Relaxed structures from a DFT study of interstitial H at the Lomer edge dislocation in Si (Fd-3m)

They can include metastable forms and reference structures, such as a clean host or a free molecule. Learned potentials proposed many of the starting structures, and made any amorphous part.

The defect in the dipole's cell (HSi560, charge -3, net moment 0.1 μB), relaxed in r2SCAN:
561
Lattice="19.118 -19.3038 -1.9265 19.1181 19.3038 1.9234 0 0 15.3992" pbc="T T T"
Si 19.214 -17.242 -0.002
Si 21.228 -15.863 -0.004
Si 17.409 -15.827 -0.002
Si 15.896 -11.679 -0.001
Si 19.637 -11.734 -0.003
Si 23.476 -11.736 -0.005
Si 12.124 -11.559 -0.001
Si 25.452 -10.372 -0.006
Si 14.049 -10.294 -0.002
Si 17.786 -10.318 -0.002
Si 21.56 -10.345 -0.005
Si 8.277 -6.473 -0.001
Si 12.121 -6.47 -0.002
Si 15.832 -6.306 -0.002
Si 19.531 -6.198 -0.005
Si 23.377 -6.178 -0.009
Si 27.298 -6.076 -0.024
Si 31.247 -6.02 0.011
Si 10.198 -5.238 -0.002
Si 6.493 -5.023 -0.002
Si 13.903 -5.018 -0.002
Si 17.586 -4.813 -0.003
Si 21.389 -4.806 -0.004
Si 25.259 -4.751 -0.008
Si 33.332 -4.732 0.001
Si 29.229 -4.622 -0.028
Si 9.016 -1.242 -0.003
Si 11.398 -1.237 -0.001
Si 5.425 -0.763 -0.001
Si 14.987 -0.76 -0.003
Si 1.561 -0.703 -0.002
Si 18.835 -0.709 -0.003
Si 22.687 -0.677 -0.005
Si 35.934 -0.657 -0.008
Si 26.615 -0.554 -0.007
Si 18.871 -18.586 1.925
Si 17.593 -14.474 1.925
Si 21.405 -14.493 1.922
Si 19.543 -13.1 1.922
Si 23.406 -13.136 1.921
Si 15.828 -12.992 1.925
Si 10.194 -9.013 1.924
Si 14.052 -9.008 1.924
Si 17.787 -8.982 1.923
Si 21.555 -8.957 1.921
Si 25.441 -8.941 1.921
Si 29.3 -8.926 1.922
Si 8.26 -7.749 1.924
Si 12.127 -7.746 1.924
Si 15.896 -7.62 1.923
Si 19.633 -7.563 1.922
Si 23.47 -7.57 1.921
Si 27.362 -7.492 1.922
Si 10.205 -3.991 1.923
Si 6.598 -3.721 1.923
Si 13.814 -3.714 1.924
Si 17.385 -3.458 1.922
Si 21.169 -3.443 1.921
Si 25.039 -3.37 1.921
Si 28.909 -3.292 1.922
Si 33.6 -3.35 1.925
Si 8.518 -2.476 1.923
Si 11.891 -2.474 1.924
H 30.309 -2.355 1.922
Si 5.005 -2.096 1.924
Si 15.412 -2.091 1.923
Si 19.186 -2.049 1.923
Si 22.993 -2.027 1.923
Si 35.646 -2.014 1.923
Si 26.885 -1.923 1.923
Si 31.987 -1.68 1.924
Si 7.955 1.899 1.923
Si 12.453 1.901 1.923
Si 3.953 2.027 1.923
Si 16.436 2.03 1.924
Si 20.281 2.054 1.924
Si 24.074 2.095 1.924
Si 34.546 2.122 1.922
Si 27.62 2.462 1.922
Si 31.002 2.485 1.924
Si 10.207 3.116 1.923
Si 6.058 3.345 1.921
Si 14.345 3.352 1.925
Si 18.279 3.441 1.925
Si 22.092 3.459 1.925
Si 25.689 3.703 1.923
Si 32.928 3.726 1.923
Si 29.303 3.988 1.923
Si 8.26 7.486 1.922
Si 12.124 7.489 1.924
Si 16.022 7.576 1.925
Si 19.863 7.565 1.925
Si 23.604 7.616 1.923
Si 27.374 7.743 1.923
Si 10.193 8.931 1.923
Si 14.048 8.942 1.926
Si 17.942 8.961 1.926
Si 21.714 8.98 1.924
Si 25.449 9.005 1.923
Si 29.308 9.008 1.922
Si 23.682 12.993 1.922
Si 16.104 13.141 1.926
Si 19.975 13.108 1.924
Si 18.114 14.501 1.926
Si 21.93 14.488 1.924
Si 21.229 -15.863 3.847
Si 15.896 -11.679 3.85
Si 19.636 -11.734 3.848
Si 23.476 -11.735 3.846
Si 12.124 -11.558 3.849
Si 25.452 -10.372 3.848
Si 14.049 -10.294 3.849
Si 17.786 -10.318 3.849
Si 21.56 -10.345 3.846
Si 8.277 -6.473 3.849
Si 12.12 -6.469 3.849
Si 15.831 -6.305 3.849
Si 19.531 -6.198 3.848
Si 31.248 -6.02 3.836
Si 10.198 -5.237 3.849
Si 6.493 -5.023 3.849
Si 13.903 -5.018 3.849
Si 17.586 -4.812 3.847
Si 21.389 -4.806 3.848
Si 33.332 -4.731 3.848
Si 9.015 -1.242 3.848
Si 11.398 -1.237 3.849
Si 14.987 -0.76 3.848
Si 18.835 -0.709 3.849
Si 22.687 -0.677 3.85
Si 7.56 0.549 3.848
Si 12.856 0.554 3.849
Si 3.62 0.674 3.849
Si 16.788 0.683 3.849
Si 28.116 1.212 3.839
Si 30.509 1.243 3.842
Si 10.199 4.579 3.848
Si 6.182 4.744 3.847
Si 14.21 4.747 3.85
Si 18.092 4.809 3.85
Si 21.905 4.814 3.85
Si 25.598 5.01 3.847
Si 29.305 5.235 3.848
Si 8.242 6.042 3.848
Si 12.158 6.046 3.85
Si 19.957 6.198 3.85
Si 23.667 6.299 3.848
Si 27.38 6.465 3.848
Si 31.228 6.469 3.848
Si 21.718 10.318 3.849
Si 25.454 10.291 3.848
Si 19.872 11.741 3.85
Si 23.609 11.68 3.848
Si 22.143 15.844 3.849
Si 20.346 17.258 3.848
Si 19.214 -17.242 3.851
Si 17.419 -15.815 3.86
Si 23.377 -6.178 3.851
Si 27.298 -6.075 3.867
Si 25.259 -4.751 3.852
Si 29.23 -4.621 3.874
Si 5.425 -0.762 3.85
Si 1.561 -0.703 3.853
Si 35.934 -0.657 3.855
Si 26.615 -0.554 3.852
Si 32.073 -0.457 3.902
Si 20.643 0.715 3.85
Si 24.494 0.763 3.85
Si 34.164 0.821 3.88
Si 33.018 5.025 3.85
Si 16.1 6.176 3.85
Si 14.044 10.377 3.85
Si 17.943 10.352 3.851
Si 16.026 11.74 3.851
Si 12.117 11.825 3.85
Si 18.349 15.87 3.851
Si 18.855 -18.589 5.773
Si 17.596 -14.468 5.782
Si 21.405 -14.493 5.773
Si 19.546 -13.096 5.776
Si 23.406 -13.136 5.772
Si 15.826 -12.993 5.775
Si 10.194 -9.013 5.774
Si 14.051 -9.008 5.774
Si 17.786 -8.982 5.774
Si 21.555 -8.957 5.773
Si 25.437 -8.949 5.78
Si 29.303 -8.923 5.772
Si 8.26 -7.749 5.774
Si 12.126 -7.746 5.774
Si 15.896 -7.62 5.774
Si 19.633 -7.563 5.773
Si 23.469 -7.573 5.775
Si 27.355 -7.505 5.786
Si 10.204 -3.989 5.774
Si 6.59 -3.72 5.774
Si 13.819 -3.713 5.774
Si 17.4 -3.456 5.772
Si 21.209 -3.437 5.772
Si 25.14 -3.349 5.772
Si 33.466 -3.335 5.773
Si 29.288 -3.103 5.759
Si 8.514 -2.476 5.773
Si 11.893 -2.474 5.774
Si 4.992 -2.097 5.774
Si 15.42 -2.092 5.773
Si 19.208 -2.048 5.773
Si 23.05 -2.024 5.774
Si 35.577 -2.015 5.774
Si 27.033 -1.899 5.773
Si 31.577 -1.884 5.761
Si 7.955 1.899 5.773
Si 12.453 1.901 5.774
Si 3.954 2.027 5.775
Si 16.436 2.03 5.774
Si 20.28 2.054 5.775
Si 24.072 2.095 5.775
Si 34.563 2.136 5.799
Si 27.617 2.459 5.763
Si 30.997 2.477 5.771
Si 10.207 3.116 5.774
Si 6.058 3.345 5.772
Si 14.345 3.352 5.775
Si 18.279 3.442 5.776
Si 22.092 3.459 5.775
Si 25.689 3.702 5.769
Si 32.924 3.72 5.774
Si 29.301 3.984 5.771
Si 8.26 7.486 5.773
Si 12.124 7.49 5.774
Si 16.022 7.576 5.775
Si 19.863 7.565 5.775
Si 23.605 7.616 5.773
Si 27.374 7.742 5.773
Si 10.193 8.931 5.774
Si 14.048 8.942 5.775
Si 17.942 8.961 5.775
Si 21.715 8.98 5.773
Si 25.449 9.005 5.773
Si 29.307 9.008 5.772
Si 23.682 12.993 5.773
Si 16.104 13.141 5.777
Si 19.975 13.108 5.776
Si 18.114 14.501 5.774
Si 21.93 14.488 5.774
Si 19.206 -17.246 7.698
Si 21.223 -15.866 7.695
Si 17.397 -15.837 7.697
Si 15.894 -11.678 7.699
Si 19.64 -11.729 7.698
Si 23.475 -11.737 7.699
Si 12.122 -11.559 7.699
Si 25.451 -10.375 7.702
Si 14.047 -10.294 7.699
Si 17.785 -10.318 7.698
Si 21.563 -10.343 7.698
Si 8.277 -6.472 7.699
Si 12.122 -6.468 7.698
Si 15.835 -6.304 7.698
Si 19.54 -6.195 7.697
Si 23.395 -6.17 7.696
Si 27.341 -6.037 7.694
Si 31.263 -6.027 7.695
Si 10.198 -5.237 7.698
Si 6.492 -5.023 7.698
Si 13.906 -5.017 7.699
Si 17.592 -4.812 7.697
Si 21.402 -4.805 7.697
Si 25.285 -4.743 7.697
Si 33.329 -4.734 7.698
Si 29.304 -4.565 7.692
Si 9.014 -1.242 7.697
Si 11.398 -1.237 7.699
Si 5.419 -0.764 7.699
Si 14.99 -0.76 7.698
Si 1.547 -0.706 7.7
Si 18.842 -0.71 7.698
Si 22.7 -0.678 7.698
Si 35.909 -0.663 7.699
Si 26.639 -0.551 7.698
Si 31.962 -0.54 7.696
Si 7.556 0.547 7.698
Si 12.858 0.553 7.699
Si 3.612 0.672 7.698
Si 16.792 0.682 7.699
Si 20.649 0.714 7.699
Si 24.505 0.762 7.699
Si 34.104 0.774 7.698
Si 28.109 1.232 7.695
Si 30.495 1.241 7.696
Si 10.2 4.579 7.699
Si 6.182 4.744 7.698
Si 14.21 4.748 7.7
Si 18.092 4.81 7.7
Si 21.905 4.814 7.7
Si 25.598 5.009 7.695
Si 33.014 5.024 7.698
Si 29.303 5.232 7.697
Si 8.242 6.042 7.699
Si 12.158 6.046 7.7
Si 16.1 6.176 7.701
Si 19.957 6.198 7.7
Si 23.668 6.298 7.697
Si 27.38 6.464 7.698
Si 31.226 6.468 7.697
Si 21.719 10.316 7.699
Si 25.454 10.291 7.698
Si 14.042 10.38 7.697
Si 17.944 10.351 7.701
Si 16.028 11.739 7.701
Si 19.874 11.739 7.7
Si 23.61 11.679 7.698
Si 12.119 11.836 7.693
Si 22.123 15.845 7.699
Si 18.297 15.871 7.701
Si 20.315 17.254 7.698
Si 18.855 -18.59 9.622
Si 17.595 -14.47 9.612
Si 21.403 -14.496 9.62
Si 19.544 -13.098 9.616
Si 23.403 -13.141 9.619
Si 15.825 -12.994 9.622
Si 10.194 -9.013 9.624
Si 14.053 -9.008 9.623
Si 17.789 -8.98 9.622
Si 21.56 -8.953 9.621
Si 25.451 -8.932 9.621
Si 29.307 -8.921 9.622
Si 8.26 -7.749 9.624
Si 12.127 -7.746 9.623
Si 15.898 -7.619 9.623
Si 19.637 -7.562 9.621
Si 23.477 -7.568 9.621
Si 27.377 -7.477 9.622
Si 10.204 -3.989 9.623
Si 6.589 -3.72 9.623
Si 13.82 -3.713 9.623
Si 17.403 -3.456 9.622
Si 21.214 -3.437 9.621
Si 25.151 -3.347 9.621
Si 33.458 -3.337 9.624
Si 29.297 -3.107 9.623
Si 8.513 -2.476 9.622
Si 11.893 -2.474 9.624
Si 4.99 -2.098 9.624
Si 15.422 -2.092 9.622
Si 19.212 -2.049 9.623
Si 23.057 -2.025 9.622
Si 35.568 -2.018 9.623
Si 27.044 -1.898 9.622
Si 31.562 -1.89 9.623
Si 7.953 1.898 9.622
Si 12.454 1.901 9.623
Si 3.949 2.025 9.623
Si 16.437 2.029 9.623
Si 20.282 2.053 9.623
Si 24.075 2.094 9.623
Si 34.526 2.106 9.622
Si 27.613 2.468 9.622
Si 30.995 2.474 9.623
Si 10.207 3.116 9.623
Si 6.056 3.344 9.621
Si 14.346 3.352 9.625
Si 18.28 3.442 9.625
Si 22.094 3.458 9.624
Si 25.685 3.708 9.622
Si 32.919 3.72 9.623
Si 29.301 3.985 9.623
Si 8.262 7.487 9.623
Si 12.125 7.49 9.624
Si 16.021 7.578 9.624
Si 19.863 7.565 9.625
Si 23.606 7.613 9.623
Si 27.374 7.741 9.623
Si 10.197 8.934 9.624
Si 14.048 8.945 9.624
Si 17.942 8.961 9.625
Si 21.716 8.978 9.624
Si 25.449 9.004 9.623
Si 29.306 9.008 9.622
Si 23.681 12.994 9.623
Si 16.104 13.142 9.625
Si 19.973 13.109 9.625
Si 18.109 14.499 9.625
Si 21.927 14.487 9.624
Si 19.213 -17.243 11.545
Si 21.228 -15.865 11.544
Si 17.418 -15.816 11.535
Si 15.895 -11.679 11.546
Si 19.635 -11.736 11.544
Si 23.474 -11.738 11.541
Si 12.123 -11.559 11.548
Si 25.45 -10.376 11.539
Si 14.048 -10.295 11.547
Si 17.786 -10.319 11.546
Si 21.559 -10.347 11.543
Si 8.277 -6.472 11.549
Si 12.122 -6.469 11.548
Si 15.835 -6.304 11.547
Si 19.539 -6.196 11.546
Si 23.395 -6.17 11.545
Si 27.341 -6.037 11.549
Si 10.199 -5.237 11.548
Si 6.492 -5.023 11.548
Si 13.906 -5.017 11.548
Si 17.592 -4.812 11.546
Si 21.402 -4.805 11.546
Si 25.285 -4.743 11.546
Si 9.014 -1.242 11.547
Si 11.398 -1.236 11.548
Si 5.419 -0.764 11.548
Si 14.99 -0.76 11.547
Si 1.547 -0.706 11.549
Si 18.842 -0.71 11.547
Si 22.7 -0.678 11.546
Si 35.909 -0.663 11.547
Si 26.639 -0.551 11.547
Si 7.556 0.547 11.547
Si 12.858 0.553 11.548
Si 3.612 0.671 11.547
Si 16.792 0.682 11.549
Si 20.649 0.714 11.548
Si 24.505 0.762 11.548
Si 34.104 0.774 11.545
Si 28.109 1.232 11.549
Si 10.2 4.579 11.547
Si 6.183 4.743 11.546
Si 14.211 4.747 11.549
Si 18.092 4.81 11.549
Si 21.905 4.814 11.549
Si 33.013 5.023 11.547
Si 29.303 5.231 11.548
Si 8.243 6.041 11.547
Si 12.159 6.046 11.549
Si 16.1 6.178 11.55
Si 19.957 6.198 11.549
Si 23.668 6.298 11.549
Si 27.38 6.463 11.548
Si 31.225 6.468 11.547
Si 21.719 10.317 11.548
Si 25.454 10.291 11.547
Si 19.873 11.74 11.549
Si 23.609 11.679 11.547
Si 12.123 11.831 11.55
Si 22.12 15.845 11.549
Si 20.31 17.253 11.548
Si 31.263 -6.027 11.551
Si 33.329 -4.734 11.55
Si 29.304 -4.565 11.554
Si 31.962 -0.54 11.551
Si 30.495 1.241 11.551
Si 25.598 5.009 11.55
Si 14.045 10.378 11.55
Si 17.944 10.351 11.55
Si 16.028 11.74 11.551
Si 18.292 15.87 11.55
Si 34.561 2.135 13.446
Si 18.871 -18.586 13.471
Si 17.592 -14.474 13.47
Si 21.405 -14.494 13.47
Si 19.543 -13.1 13.47
Si 23.406 -13.136 13.468
Si 15.828 -12.992 13.472
Si 10.194 -9.013 13.473
Si 14.052 -9.009 13.472
Si 17.786 -8.982 13.471
Si 21.554 -8.959 13.467
Si 25.436 -8.949 13.461
Si 29.303 -8.923 13.472
Si 8.261 -7.749 13.473
Si 12.127 -7.747 13.472
Si 15.896 -7.62 13.472
Si 19.633 -7.564 13.469
Si 23.469 -7.575 13.466
Si 27.355 -7.506 13.457
Si 10.204 -3.989 13.473
Si 6.59 -3.72 13.473
Si 13.819 -3.713 13.473
Si 17.4 -3.456 13.471
Si 21.209 -3.437 13.47
Si 25.14 -3.349 13.47
Si 33.465 -3.335 13.476
Si 29.288 -3.103 13.486
Si 8.514 -2.476 13.472
Si 11.893 -2.474 13.473
Si 4.992 -2.097 13.473
Si 15.42 -2.092 13.472
Si 19.208 -2.048 13.472
Si 23.05 -2.024 13.471
Si 35.576 -2.015 13.472
Si 27.033 -1.899 13.472
Si 31.577 -1.884 13.486
Si 7.955 1.899 13.471
Si 12.454 1.901 13.472
Si 3.954 2.026 13.471
Si 16.436 2.03 13.473
Si 20.28 2.054 13.472
Si 24.072 2.095 13.472
Si 27.617 2.458 13.481
Si 30.996 2.477 13.476
Si 10.208 3.116 13.472
Si 6.059 3.345 13.47
Si 14.345 3.352 13.474
Si 18.278 3.442 13.474
Si 22.092 3.459 13.474
Si 25.689 3.702 13.476
Si 32.924 3.72 13.471
Si 29.3 3.984 13.475
Si 8.261 7.487 13.471
Si 12.125 7.49 13.473
Si 16.021 7.577 13.475
Si 19.863 7.565 13.474
Si 23.605 7.615 13.473
Si 27.374 7.742 13.472
Si 10.196 8.934 13.473
Si 14.048 8.944 13.476
Si 17.942 8.96 13.475
Si 21.715 8.979 13.473
Si 25.449 9.004 13.472
Si 29.307 9.008 13.472
Si 23.681 12.994 13.472
Si 16.104 13.142 13.476
Si 19.973 13.109 13.474
Si 18.109 14.499 13.475
Si 21.927 14.487 13.473
Si 32.072 -0.458 15.345
Si 7.56 0.548 15.397
Si 12.856 0.554 15.397
Si 3.62 0.674 15.396
Si 16.788 0.683 15.398
Si 20.642 0.715 15.396
Si 24.494 0.763 15.397
Si 34.164 0.821 15.364
Si 28.116 1.211 15.405
Si 30.509 1.243 15.405
Si 10.2 4.579 15.397
Si 6.182 4.744 15.396
Si 14.21 4.748 15.399
Si 18.092 4.809 15.399
Si 21.905 4.814 15.399
Si 25.598 5.01 15.399
Si 33.017 5.025 15.395
Si 29.305 5.235 15.397
Si 8.242 6.042 15.396
Si 12.158 6.046 15.398
Si 16.1 6.176 15.4
Si 19.957 6.198 15.399
Si 23.667 6.299 15.398
Si 27.38 6.465 15.397
Si 31.228 6.469 15.397
Si 21.719 10.317 15.398
Si 25.454 10.291 15.397
Si 14.042 10.38 15.403
Si 17.944 10.351 15.4
Si 16.028 11.739 15.401
Si 19.873 11.74 15.399
Si 23.61 11.679 15.397
Si 12.119 11.835 15.406
Si 22.123 15.845 15.398
Si 18.297 15.871 15.4
Si 20.315 17.254 15.398
